Relaxed point defects in BPS4 (I-4)

Each is one defect in a periodic cell, named by the atoms that it adds and removes. Nearby atoms may have rearranged, and its site needn't be the most stable one. Unless it was free, the lattice is the bulk crystal's, which may come from another functional.

S in place of one B atom (B7P8S33, charge +2, atomic moments summing to 0.7 μB), loosely relaxed in r2SCAN+rVV10:
48
Lattice="-10.572 0 0 0 -10.572 0 -5.286 -5.286 8.0284" pbc="T T T"
S -10.641 -10.604 0.142
B -10.555 -5.285 0.051
S -4.085 -9.455 0.934
S -1.638 -1.361 0.924
S -8.91 -9.173 1.024
S -6.522 -6.369 0.976
S -1.223 -6.398 1.004
S -9.32 -4.157 1.004
S -4.02 -4.188 0.952
S -6.49 -1.113 0.956
P -2.812 -10.606 2.033
P -7.898 -5.251 2.025
P -2.665 -5.312 2.012
P -7.768 -10.525 2.054
S -9.009 -11.857 3.025
S -12.115 -9.289 2.978
S -3.765 -6.746 3.017
S -6.796 -3.834 3.037
S -3.857 -12.029 3.078
S -6.694 -9.115 3.112
S -8.99 -6.646 3.092
S -12.145 -3.93 3.085
B -7.944 -13.183 3.972
B -2.618 -7.957 3.961
B -7.888 -7.896 4.042
B -2.67 -2.669 4.036
S -11.944 -6.849 4.894
S -9.195 -3.716 4.906
S -11.997 -12.1 4.953
S -9.13 -9.034 4.97
S -6.621 -6.791 5.018
S -3.926 -3.769 5.023
S -6.723 -12.079 5.053
S -3.792 -9.055 5.057
P -10.59 -13.201 5.98
P -5.256 -13.139 6.004
P -5.298 -8.006 5.986
P -10.564 -7.948 5.975
S -11.688 -14.629 6.973
S -6.511 -14.536 7.017
S -9.477 -11.836 7.041
S -11.663 -9.321 7.041
S -9.481 -6.515 6.971
S -14.729 -11.823 7.103
S -6.382 -9.352 7.069
S -14.68 -6.618 7.083
B -10.565 -10.571 8.014
B -10.585 -5.287 7.964

S in place of one P atom (B8P7S33, charge +1), loosely relaxed in r2SCAN+rVV10:
48
Lattice="-10.572 0 0 0 -10.572 0 -5.286 -5.286 8.0284" pbc="T T T"
B -5.34 -10.557 0.018
B -5.232 -5.297 0.018
S -4.01 -9.479 0.914
S -6.55 -6.369 0.926
S -9.326 -4.153 0.95
S -9.328 -9.459 0.965
S -1.239 -6.387 0.967
S -4.027 -4.164 0.987
S -6.536 -1.11 1.001
S -1.235 -1.128 0.96
P -7.968 -10.581 2.014
P -2.638 -10.6 1.99
P -7.943 -5.257 1.996
P -2.621 -5.275 2.007
S -9.055 -11.989 3.049
S -3.743 -11.979 3.039
S -12.11 -9.189 3.018
S -9.047 -6.68 3.011
S -6.83 -3.892 3.05
S -6.862 -9.21 3.108
S -3.732 -6.669 3.074
S -12.097 -3.89 3.058
B -13.21 -13.213 4.029
B -7.933 -13.216 4.031
B -2.662 -7.983 3.995
B -7.928 -7.87 4.006
S -11.957 -12.094 4.991
S -6.677 -12.097 4.978
S -3.906 -9.065 4.967
S -9.151 -9.013 4.978
S -12.011 -6.83 4.964
S -6.669 -6.787 4.966
S -9.175 -3.757 5.003
S -3.885 -3.747 4.987
P -10.575 -13.214 6.027
P -5.292 -13.215 6.016
S -10.593 -7.925 6.015
P -5.29 -7.926 6.003
S -6.393 -9.324 7.041
S -14.753 -6.542 7.046
S -11.705 -14.602 7.068
S -6.392 -14.616 7.055
S -14.755 -11.826 7.058
S -9.445 -11.837 7.074
S -11.667 -9.366 7.068
S -9.499 -6.514 7.066
B -5.285 -10.568 8.016
B -5.287 -5.29 8.019

B in place of one S atom (B9P8S31, charge +1), loosely relaxed in r2SCAN+rVV10:
48
Lattice="-10.572 0 0 0 -10.572 0 -5.286 -5.286 8.0284" pbc="T T T"
B -10.536 -5.282 0.047
B -5.264 -5.258 0.04
B -5.257 -0.014 0.014
B -9.309 -10.567 0.621
S -1.324 -1.035 0.887
S -4.036 -9.431 0.98
S -6.516 -6.349 1.013
S -1.229 -6.344 1.021
S -9.307 -4.138 0.993
S -4.018 -4.141 1.005
S -6.379 -1.203 1.019
P -7.903 -10.723 1.923
P -2.651 -10.524 2.02
P -7.927 -5.256 2.044
P -2.628 -5.237 2.054
S -6.916 -9.153 2.841
S -12.037 -9.156 3.006
S -9.058 -11.993 3.06
S -3.733 -11.909 3.079
S -9.065 -6.673 3.054
S -3.717 -6.673 3.071
S -6.84 -3.896 3.132
S -12.103 -3.84 3.096
B -7.966 -7.962 3.942
B -13.14 -7.916 3.988
B -13.212 -13.163 4.056
B -7.954 -13.204 4.078
S -6.591 -6.895 4.906
S -11.977 -12.069 5.047
S -6.694 -12.015 4.951
S -3.767 -9.093 4.982
S -9.142 -9.047 4.984
S -11.946 -6.819 5.007
S -9.214 -3.728 5.035
S -3.936 -3.676 4.985
P -5.259 -8.082 5.917
P -5.316 -13.114 6.026
P -10.533 -7.927 6.035
P -10.607 -13.198 6.087
S -6.544 -14.398 7.049
S -9.416 -6.518 7.034
S -14.825 -6.177 7.035
S -11.703 -14.646 7.103
S -14.727 -11.823 7.124
S -9.465 -11.831 7.122
S -11.645 -9.317 7.071
S -6.352 -9.328 7.076
B -5.519 -15.643 7.955

B in place of one S atom (B9P8S31, charge -1), loosely relaxed in r2SCAN+rVV10:
48
Lattice="-10.572 0 0 0 -10.572 0 -5.286 -5.286 8.0284" pbc="T T T"
B -5.254 -5.169 0.005
B -5.61 -10.735 0.268
B -8.62 -10.183 0.484
S -4.179 -9.494 0.936
S -1.252 -6.308 0.919
S -1.052 -0.943 0.924
S -6.486 -6.333 0.96
S -9.296 -4.137 0.966
S -4.042 -4.028 1
S -6.298 -1.383 1.515
P -2.59 -10.491 1.891
P -7.944 -5.301 2.006
P -2.621 -5.166 1.973
P -7.86 -10.8 2.138
S -12.102 -9.024 2.87
S -9.096 -6.747 2.929
S -3.587 -11.917 2.99
S -3.762 -6.575 2.968
S -12.017 -3.849 3.03
S -6.901 -9.218 3.128
S -9.079 -12.028 3.21
S -6.883 -4.009 3.179
B -2.67 -7.86 3.894
B -13.051 -13.1 4.006
B -8.015 -7.927 3.998
B -7.964 -13.261 4.16
S -3.916 -9.016 4.811
S -11.828 -11.984 4.906
S -12.008 -6.774 4.889
S -3.787 -3.64 4.923
S -6.627 -12.106 5.004
S -9.255 -8.979 5.012
S -6.754 -6.819 4.968
S -9.153 -3.677 5.215
P -5.323 -7.957 5.912
P -5.172 -13.143 6.001
P -10.688 -7.877 6.011
P -10.601 -13.103 6.246
S -14.696 -6.599 6.882
S -9.405 -11.567 7.024
S -6.381 -9.339 6.996
S -6.176 -14.564 7.079
S -14.663 -11.749 7.061
S -11.753 -9.256 7.081
S -9.73 -6.397 7.066
S -12.465 -15.07 7.519
B -15.543 -15.756 7.939
B -15.819 -10.525 7.998

B in place of one S atom (B9P8S31, charge -3), loosely relaxed in r2SCAN+rVV10:
48
Lattice="-10.572 0 0 0 -10.572 0 -5.286 -5.286 8.0284" pbc="T T T"
B -10.281 -10.34 0.084
B -5.667 -10.606 0.282
B -8.642 -10.163 0.545
S -1.265 -6.351 0.905
S -6.461 -6.337 0.887
S -9.322 -4.182 0.887
S -4.017 -4.038 0.936
S -4.161 -9.455 0.979
S -1.074 -0.885 0.97
S -6.289 -1.296 1.507
P -2.619 -10.485 1.942
P -7.95 -5.334 1.92
P -2.626 -5.197 1.935
P -7.892 -10.741 2.148
S -9.092 -6.804 2.803
S -12.12 -9.02 2.914
S -3.782 -6.576 2.942
S -3.607 -11.949 3.03
S -12.01 -3.863 2.963
S -6.858 -4.036 3.061
S -9.046 -12.078 3.194
S -6.915 -9.283 3.278
B -2.721 -7.886 3.918
B -13.045 -13.146 3.989
B -8.043 -7.928 3.969
B -7.908 -2.735 4.075
S -3.982 -9.06 4.688
S -6.563 -12.18 4.911
S -11.807 -12.044 4.884
S -3.728 -3.714 4.937
S -9.366 -8.921 4.968
S -6.823 -6.883 4.961
S -12.142 -6.737 4.958
S -9.078 -3.717 5.157
P -5.3 -7.945 5.945
P -5.159 -13.225 5.97
P -10.74 -7.803 6.01
P -10.524 -13.155 6.188
S -9.376 -11.551 6.939
S -6.422 -9.48 6.864
S -6.177 -14.646 6.989
S -14.677 -11.826 7.044
S -11.759 -9.245 7.067
S -9.777 -6.342 7.063
S -14.399 -6.402 7.612
S -12.365 -14.699 7.789
B -5.298 -10.567 7.92
B -10.524 -10.451 7.966

B in place of one S atom (B9P8S31, charge -2, atomic moments summing to 0.5 μB), loosely relaxed in r2SCAN+rVV10:
48
Lattice="-10.572 0 0 0 -10.572 0 -5.286 -5.286 8.0284" pbc="T T T"
B -5.687 -10.689 0.255
B -8.711 -10.138 0.533
S -6.463 -6.344 0.921
S -1.245 -6.318 0.914
S -9.284 -4.159 0.943
S -1.113 -0.942 0.935
S -4.185 -9.48 0.961
S -4.025 -4.035 0.977
S -6.337 -1.344 1.495
P -2.621 -10.482 1.918
P -7.921 -5.319 1.975
P -2.614 -5.173 1.962
P -7.933 -10.756 2.102
S -12.1 -9.029 2.895
S -9.057 -6.766 2.901
S -3.613 -11.921 3.021
S -3.753 -6.578 2.961
S -12.017 -3.843 3.009
S -6.856 -4.016 3.13
S -9.075 -12.05 3.203
S -6.88 -9.263 3.194
B -2.657 -7.854 3.91
B -13.061 -13.111 4.008
B -7.973 -7.937 3.992
B -7.943 -13.27 4.117
S -3.888 -9.023 4.808
S -11.831 -12.009 4.911
S -12.032 -6.743 4.915
S -3.777 -3.671 4.931
S -6.601 -12.129 4.967
S -9.265 -8.947 4.999
S -6.735 -6.828 4.973
S -9.119 -3.69 5.181
P -5.282 -7.949 5.92
P -5.181 -13.182 5.995
P -10.682 -7.84 6.01
P -10.561 -13.129 6.224
S -6.208 -14.594 7.044
S -9.378 -11.56 6.983
S -6.363 -9.368 6.96
S -14.667 -11.79 7.06
S -11.734 -9.251 7.066
S -14.696 -6.606 7.068
S -9.747 -6.372 7.08
S -12.467 -14.907 7.636
B -15.586 -15.759 7.977
B -15.815 -10.542 7.976
B -10.52 -10.458 8

B in place of one P atom (B9P7S32, charge -2), loosely relaxed in r2SCAN+rVV10:
48
Lattice="-10.572 0 0 0 -10.572 0 -5.286 -5.286 8.0284" pbc="T T T"
B -0.008 -0.01 0.002
S -9.311 -4.158 0.936
S -3.999 -4.172 0.936
S -1.262 -1.119 0.947
S -9.348 -9.463 0.975
S -4.063 -9.501 0.961
S -1.222 -6.382 0.976
S -6.504 -6.349 0.972
S -6.569 -1.107 0.956
P -7.937 -10.564 2.013
P -2.656 -10.572 1.994
P -7.931 -5.285 1.992
P -2.651 -5.289 2.008
S -3.743 -11.996 3.035
S -6.871 -9.152 3.044
S -3.705 -6.711 3.041
S -6.84 -3.871 3.036
S -9.05 -11.957 3.068
S -12.118 -9.224 3.071
S -9.036 -6.65 3.061
S -12.107 -3.91 3.071
B -7.946 -13.209 4.018
B -13.208 -2.651 4.021
B -8.017 -7.962 4.076
B -13.126 -7.89 4.081
S -11.969 -12.102 4.979
S -6.684 -12.099 4.988
S -9.265 -8.964 5.02
S -3.882 -9.02 4.995
S -11.864 -6.884 5.012
S -6.68 -6.826 4.984
S -9.174 -3.752 4.986
S -3.888 -3.757 4.997
P -10.582 -13.22 6.028
P -5.292 -13.213 6.017
B -10.577 -7.925 6.014
P -5.289 -7.924 6.004
S -11.669 -14.624 7.047
S -6.397 -14.616 7.048
S -9.49 -11.825 7.05
S -6.394 -9.33 7.047
S -11.605 -9.24 7.004
S -9.548 -6.643 7.035
S -14.753 -11.821 7.05
S -14.758 -6.537 7.064
B -5.283 -10.556 8.024
B -10.613 -10.483 7.964
B -10.542 -5.375 7.971

B in place of one P atom (B9P7S32, charge -1, atomic moments summing to 0.7 μB), loosely relaxed in r2SCAN+rVV10:
48
Lattice="-10.572 0 0 0 -10.572 0 -5.286 -5.286 8.0284" pbc="T T T"
S -9.318 -4.161 0.931
S -9.33 -9.456 0.959
S -4.063 -9.482 0.98
S -6.506 -6.371 0.986
S -1.232 -6.389 0.962
S -4.008 -4.176 0.966
S -6.559 -1.105 0.984
S -1.237 -1.111 0.953
P -7.948 -10.565 2.017
P -2.662 -10.584 1.983
P -7.924 -5.269 1.976
P -2.639 -5.291 2.01
S -3.751 -11.999 3.019
S -9.063 -6.628 3.029
S -6.835 -3.872 3.032
S -9.062 -11.962 3.056
S -12.095 -9.248 3.056
S -6.89 -9.16 3.083
S -3.691 -6.712 3.066
S -12.098 -3.908 3.063
B -7.948 -13.209 4.009
B -8.031 -7.913 4.045
B -13.209 -2.649 4.008
B -13.129 -7.936 4.053
S -11.742 -6.961 4.934
S -11.97 -12.108 4.976
S -6.682 -12.103 4.973
S -3.857 -9.022 5.006
S -9.367 -8.904 4.951
S -6.708 -6.817 4.987
S -3.89 -3.751 4.981
S -9.172 -3.749 4.985
P -10.579 -13.217 6.023
P -5.293 -13.213 6.009
P -5.294 -7.919 5.996
B -10.576 -7.928 6.165
S -11.672 -14.634 7.041
S -6.399 -14.612 7.044
S -14.755 -11.822 7.046
S -9.482 -11.812 7.045
S -6.4 -9.329 7.026
S -14.754 -6.533 7.043
S -11.617 -9.254 7.063
S -9.539 -6.627 7.091
B -5.29 -10.564 8.011
B -10.603 -10.509 8
B -10.55 -5.351 8.005
B -5.288 -5.28 8.019

P in place of one S atom (B8P9S31, charge -1), loosely relaxed in r2SCAN+rVV10:
48
Lattice="-10.572 0 0 0 -10.572 0 -5.286 -5.286 8.0284" pbc="T T T"
B -10.569 -10.52 0.017
B -5.301 -0.021 0.024
P -9.321 -9.339 0.93
S -4.028 -9.467 0.969
S -6.528 -6.403 0.959
S -1.231 -6.398 0.979
S -9.313 -4.17 0.961
S -4.03 -4.181 0.961
S -6.484 -1.115 1.023
S -1.265 -1.092 0.968
P -2.644 -10.574 2.012
P -7.99 -10.516 1.954
P -7.925 -5.291 1.999
P -2.64 -5.29 2.002
S -9.018 -11.993 3.034
S -9.016 -6.681 3.045
S -3.748 -6.686 3.039
S -12.115 -3.895 3.043
S -6.817 -3.909 3.037
S -3.746 -11.968 3.068
S -12.112 -9.18 3.059
S -6.82 -9.208 3.088
B -13.211 -13.212 4.026
B -13.217 -7.933 4.021
B -7.907 -7.941 4.009
B -7.932 -2.647 3.997
S -11.945 -12.112 4.981
S -6.67 -12.105 4.951
S -9.179 -9.026 4.983
S -3.889 -9.04 4.98
S -11.973 -6.82 4.99
S -6.677 -6.818 4.99
S -9.158 -3.763 4.993
S -3.876 -3.75 4.992
P -10.564 -13.24 6.022
P -5.299 -13.215 6.009
P -10.572 -7.925 6.024
P -5.279 -7.921 6.023
S -6.41 -14.618 7.001
S -14.767 -11.806 7.036
S -9.467 -6.531 7.049
S -11.681 -14.611 7.072
S -9.46 -11.833 7.057
S -11.671 -9.336 7.057
S -6.388 -9.327 7.06
S -14.783 -6.521 7.092
B -15.855 -10.569 8.027
B -10.568 -10.584 8.025

P in place of one B atom (B7P9S32, charge +2), loosely relaxed in r2SCAN+rVV10:
48
Lattice="-10.572 0 0 0 -10.572 0 -5.286 -5.286 8.0284" pbc="T T T"
P -10.569 -10.568 0.006
B -10.566 -5.28 0.038
B -5.283 -5.285 0.002
S -4.035 -9.455 0.94
S -9.249 -9.352 1.027
S -6.529 -6.382 0.979
S -1.229 -6.406 0.983
S -9.321 -4.152 0.982
S -4.023 -4.182 0.966
S -1.314 -1.211 1.018
S -6.527 -1.116 0.951
P -7.918 -5.263 2.009
P -2.65 -5.303 2.005
P -7.834 -10.591 2.061
P -2.74 -10.557 2.057
S -3.792 -12.016 3.024
S -9.03 -11.929 3.048
S -12.111 -9.225 3.038
S -6.779 -9.136 3.025
S -3.75 -6.717 3.035
S -9.018 -6.668 3.063
S -12.126 -3.918 3.072
S -6.818 -3.866 3.051
B -7.942 -13.21 4.011
B -13.194 -7.93 4.003
B -7.921 -7.91 4.023
B -13.216 -2.655 4.026
S -11.937 -6.826 4.947
S -11.987 -12.093 4.974
S -6.714 -12.054 4.997
S -3.832 -9.073 5.006
S -9.136 -9.039 4.986
S -6.629 -6.812 4.976
S -9.186 -3.736 4.967
S -3.925 -3.746 4.986
P -10.595 -13.206 6.013
P -5.265 -13.115 5.963
P -5.303 -8.021 5.959
P -10.555 -7.938 6.008
S -11.69 -14.623 7.043
S -6.491 -14.541 7.001
S -11.662 -9.326 7.047
S -14.654 -6.603 7.008
S -9.456 -6.534 7.048
S -14.746 -11.82 7.088
S -9.479 -11.833 7.057
S -6.392 -9.329 7.078
B -10.573 -5.289 7.998

P in place of one B atom (B7P9S32, charge +1, atomic moments summing to 0.6 μB), loosely relaxed in r2SCAN+rVV10:
48
Lattice="-10.572 0 0 0 -10.572 0 -5.286 -5.286 8.0284" pbc="T T T"
B -10.557 -5.286 0.045
P -10.594 -10.584 0.223
S -4.068 -9.47 0.939
S -8.96 -9.2 0.937
S -4.026 -4.185 0.95
S -1.612 -1.357 0.891
S -6.524 -6.377 0.971
S -1.227 -6.397 1
S -9.32 -4.162 1.002
S -6.5 -1.086 0.961
P -2.79 -10.65 2.018
P -7.79 -10.483 2.041
P -7.9 -5.257 2.021
P -2.667 -5.311 2.008
S -9.011 -11.853 3.006
S -12.122 -9.296 2.973
S -3.758 -6.75 3.01
S -6.806 -3.828 3.024
S -3.865 -12.003 3.12
S -6.696 -9.143 3.146
S -8.976 -6.653 3.096
S -12.164 -3.925 3.087
B -7.94 -13.163 3.972
B -2.621 -7.981 3.96
B -2.694 -2.666 4.043
B -7.867 -7.899 4.05
S -11.949 -6.86 4.888
S -9.19 -3.706 4.9
S -12.004 -12.098 4.957
S -6.707 -12.068 5.021
S -3.821 -9.069 5.015
S -9.124 -9.029 4.982
S -6.614 -6.791 5.03
S -3.93 -3.774 5.032
P -10.587 -13.197 5.971
P -5.292 -13.165 6.015
P -5.26 -7.976 6.011
P -10.57 -7.945 5.975
S -11.675 -14.623 6.972
S -9.479 -11.829 7.037
S -11.671 -9.323 7.039
S -9.488 -6.517 6.975
S -6.475 -14.56 7.061
S -14.75 -11.828 7.09
S -6.365 -9.345 7.063
S -14.673 -6.608 7.11
B -10.571 -10.57 8.012
B -10.582 -5.28 7.971
